Relaxed surfaces of Ti8C4Al (P63/mmc)

Miller indices refer to the conventional cell with roughly a = 3.1 Å, c = 42.5 Å. A slab's termination, or an adsorbate's site, needn't be the most stable one. Unless it was free, the lattice is the bulk crystal's, which may come from another functional.

A (10-18) slab (10 Al, 40 C and 80 Ti atoms), relaxed in r2SCAN with the first 48 atoms held:
130
Lattice="3.0714 0 0 0 47.652 0 0 0 26.1521" pbc="T T F"
C 0 5.469 11.032
C 0 29.295 11.032
Al 0 1.619 11.093
Ti 0 17.5 11.091
Ti 0 41.326 11.091
Ti 1.536 4.054 11.317
C 1.536 16.087 11.377
Ti 1.536 44.004 11.437
C 0 34.406 11.602
Ti 0 14.672 11.662
Ti 0 46.439 11.661
Ti 0 11.599 12.11
Ti 0 27.484 12.111
C 0 39.517 12.17
Ti 1.536 29.919 12.335
C 1.536 10.184 12.395
Ti 1.536 22.217 12.455
Ti 0 8.772 12.681
C 0 20.803 12.74
Al 0 24.653 12.679
Ti 0 32.598 12.681
C 0 44.629 12.74
Ti 1.536 35.029 12.903
Ti 1.536 19.386 13.024
Ti 0 5.697 13.128
Ti 0 37.707 13.249
C 1.536 4.281 13.412
C 1.536 28.107 13.412
Al 1.536 0.431 13.473
Ti 1.536 16.312 13.471
Ti 1.536 40.138 13.471
Ti 0 2.867 13.697
C 0 14.899 13.757
Ti 0 42.816 13.817
Ti 1.536 13.485 14.042
C 1.536 33.218 13.982
Ti 1.536 45.251 14.041
Ti 1.536 10.411 14.49
Ti 1.536 26.297 14.491
C 1.536 38.329 14.55
Ti 0 28.731 14.715
C 0 8.997 14.775
Ti 0 21.029 14.835
Ti 1.536 7.584 15.061
C 1.536 19.615 15.12
Al 1.536 23.465 15.059
Ti 1.536 31.41 15.061
C 1.536 43.441 15.12
Ti 0 29.846 7.412
C 1.536 12.432 7.492
Ti 0 13.788 7.479
Ti 1.536 32.217 7.616
C 0 41.825 7.674
Ti 1.536 24.554 7.829
C 0 23.162 7.923
Ti 0 34.944 7.913
Ti 0 11.076 7.977
Al 0 26.911 8.082
Ti 1.536 37.268 8.137
C 0 46.813 8.182
Ti 1.536 21.776 8.319
Ti 0 40.052 8.475
C 1.536 6.61 8.552
Ti 0 8.018 8.568
C 1.536 30.441 8.644
Ti 1.536 42.445 8.659
Al 1.536 2.764 8.909
C 0 17.266 8.905
Ti 1.536 18.667 8.921
Ti 0 5.243 8.954
Ti 0 45.118 9.055
Ti 1.536 47.565 9.119
C 1.536 35.525 9.21
Ti 1.536 15.892 9.272
Ti 1.536 12.816 9.665
Ti 1.536 28.659 9.738
C 1.536 40.645 9.781
Ti 0 31.105 9.931
C 0 11.391 10.033
Ti 0 23.437 10.091
Ti 1.536 9.977 10.281
Al 1.536 25.834 10.349
Ti 1.536 33.756 10.3
C 1.536 22.016 10.376
C 1.536 45.799 10.361
Ti 0 36.202 10.479
Ti 0 20.596 10.623
Ti 1.536 6.896 10.724
Ti 1.536 38.859 10.876
Ti 0 33.876 15.276
Ti 0 18.187 15.428
Ti 1.536 4.487 15.53
Ti 1.536 36.533 15.673
C 0 3.067 15.777
C 0 26.937 15.791
Al 0 46.901 15.803
Ti 0 15.107 15.871
Ti 0 38.979 15.852
Ti 1.536 1.646 16.061
C 1.536 13.692 16.119
Ti 1.536 41.631 16.222
C 0 32.09 16.371
Ti 0 44.076 16.414
Ti 0 12.267 16.487
Ti 0 9.192 16.88
C 0 37.211 16.942
Ti 0 25.171 17.033
Ti 1.536 27.617 17.097
Ti 0 6.416 17.231
C 1.536 7.818 17.247
Ti 1.536 19.841 17.198
Al 0 22.32 17.243
Ti 0 30.29 17.493
C 0 42.295 17.509
Ti 1.536 17.066 17.584
C 0 18.473 17.6
Ti 1.536 32.684 17.677
Ti 0 3.307 17.833
C 1.536 25.923 17.97
Ti 0 35.467 18.015
Al 1.536 45.825 18.07
C 1.536 1.922 18.229
Ti 1.536 14.008 18.175
Ti 1.536 37.792 18.239
Ti 0 0.53 18.323
C 1.536 30.91 18.478
Ti 0 40.519 18.536
Ti 1.536 11.295 18.673
C 0 12.651 18.66
Ti 1.536 42.889 18.741

A (10-17) slab (10 Al, 40 C and 80 Ti atoms), relaxed in r2SCAN:
130
Lattice="3.0714 0 0 1.5357 46.5251 0 0 0 26.6816" pbc="T T F"
Ti 1.536 31.581 7.052
C 3.071 30.206 7.204
Al 3.071 33.873 7.527
C 1.536 37.876 7.602
Ti 3.071 20.757 7.671
Ti 1.536 28.86 7.724
C 1.536 19.406 7.808
C 1.536 43.286 7.84
Ti 1.536 0.587 8.276
Ti 3.071 2.949 8.285
Ti 1.536 5.686 8.331
Ti 3.071 18.097 8.417
Ti 1.536 36.123 8.442
Ti 3.071 8.078 8.464
Ti 3.071 38.565 8.546
Ti 1.536 25.805 8.609
C 3.071 24.406 8.718
Ti 1.536 41.55 8.694
Ti 3.071 44.008 8.799
Ti 1.536 23.069 9.208
Ti 3.071 15.09 9.306
Ti 3.071 30.691 9.34
C 1.536 13.685 9.433
C 3.071 1.269 9.467
C 3.071 6.388 9.572
Al 1.536 33.019 9.64
C 1.536 29.284 9.749
C 3.071 36.78 9.746
Ti 1.536 19.995 9.933
Ti 3.071 12.355 9.96
C 3.071 42.198 9.968
Al 1.536 9.847 10.088
Ti 3.071 27.898 10.116
C 3.071 18.608 10.429
Ti 1.536 46.052 10.635
Ti 1.536 1.978 10.708
Ti 3.071 4.675 10.765
Ti 1.536 7.106 10.82
Ti 1.536 17.223 10.816
Ti 3.071 24.848 10.869
Ti 3.071 35.007 10.922
Ti 1.536 37.478 11.018
Ti 3.071 40.378 11.058
C 1.536 23.439 11.288
Ti 1.536 42.848 11.287
Ti 1.536 14.19 11.565
Ti 3.071 22.08 11.707
Ti 1.536 29.693 11.796
C 1.536 0.226 11.916
Al 3.071 32.135 11.878
C 1.536 5.384 12.037
C 3.071 12.795 12.009
C 3.071 28.292 12.197
C 1.536 35.725 12.177
Al 3.071 8.942 12.417
Ti 1.536 11.425 12.42
C 1.536 41.02 12.355
Ti 3.071 19.028 12.466
Ti 1.536 26.912 12.618
C 1.536 17.639 12.899
Ti 3.071 44.944 13.047
Ti 3.071 0.894 13.178
Ti 1.536 3.678 13.259
Ti 3.071 6.129 13.276
Ti 3.071 16.262 13.336
Ti 1.536 23.876 13.345
Ti 1.536 34.009 13.405
Ti 3.071 36.46 13.423
Ti 1.536 39.244 13.503
Ti 3.071 41.719 13.634
C 3.071 22.499 13.782
Ti 3.071 13.226 14.064
Ti 1.536 21.11 14.216
Ti 3.071 28.713 14.261
Al 1.536 31.195 14.265
C 1.536 45.643 14.326
C 3.071 4.413 14.505
C 1.536 11.846 14.485
C 3.071 34.754 14.645
C 1.536 27.343 14.673
Al 1.536 8.003 14.803
C 3.071 39.912 14.765
Ti 3.071 10.445 14.885
Ti 1.536 18.057 14.974
Ti 3.071 25.948 15.116
C 3.071 16.699 15.394
Ti 1.536 43.815 15.394
Ti 3.071 46.285 15.624
Ti 3.071 2.66 15.663
Ti 1.536 5.131 15.76
Ti 1.536 15.29 15.813
Ti 3.071 22.915 15.865
Ti 3.071 33.032 15.861
Ti 1.536 35.463 15.916
Ti 3.071 38.16 15.973
Ti 1.536 40.611 16.046
C 1.536 21.53 16.253
Ti 1.536 12.24 16.566
Al 3.071 30.291 16.594
Ti 3.071 20.143 16.749
Ti 1.536 27.782 16.721
C 3.071 44.465 16.714
C 1.536 3.358 16.935
C 3.071 10.854 16.932
Al 3.071 7.119 17.041
C 1.536 33.75 17.11
C 3.071 26.453 17.249
C 1.536 38.869 17.214
Ti 1.536 9.447 17.341
Ti 1.536 25.048 17.376
Ti 3.071 17.069 17.474
Ti 3.071 42.655 17.882
C 1.536 15.732 17.964
Ti 1.536 45.113 17.988
Ti 1.536 1.573 18.135
Ti 3.071 14.333 18.073
Ti 3.071 4.015 18.239
Ti 1.536 32.06 18.218
Ti 1.536 22.041 18.264
Ti 3.071 34.452 18.35
Ti 1.536 37.189 18.397
Ti 3.071 39.551 18.406
C 1.536 43.377 18.841
C 3.071 20.732 18.873
Ti 3.071 11.278 18.957
Ti 1.536 19.381 19.01
C 3.071 2.262 19.08
Al 1.536 6.265 19.155
C 1.536 9.932 19.477
Ti 3.071 8.557 19.63
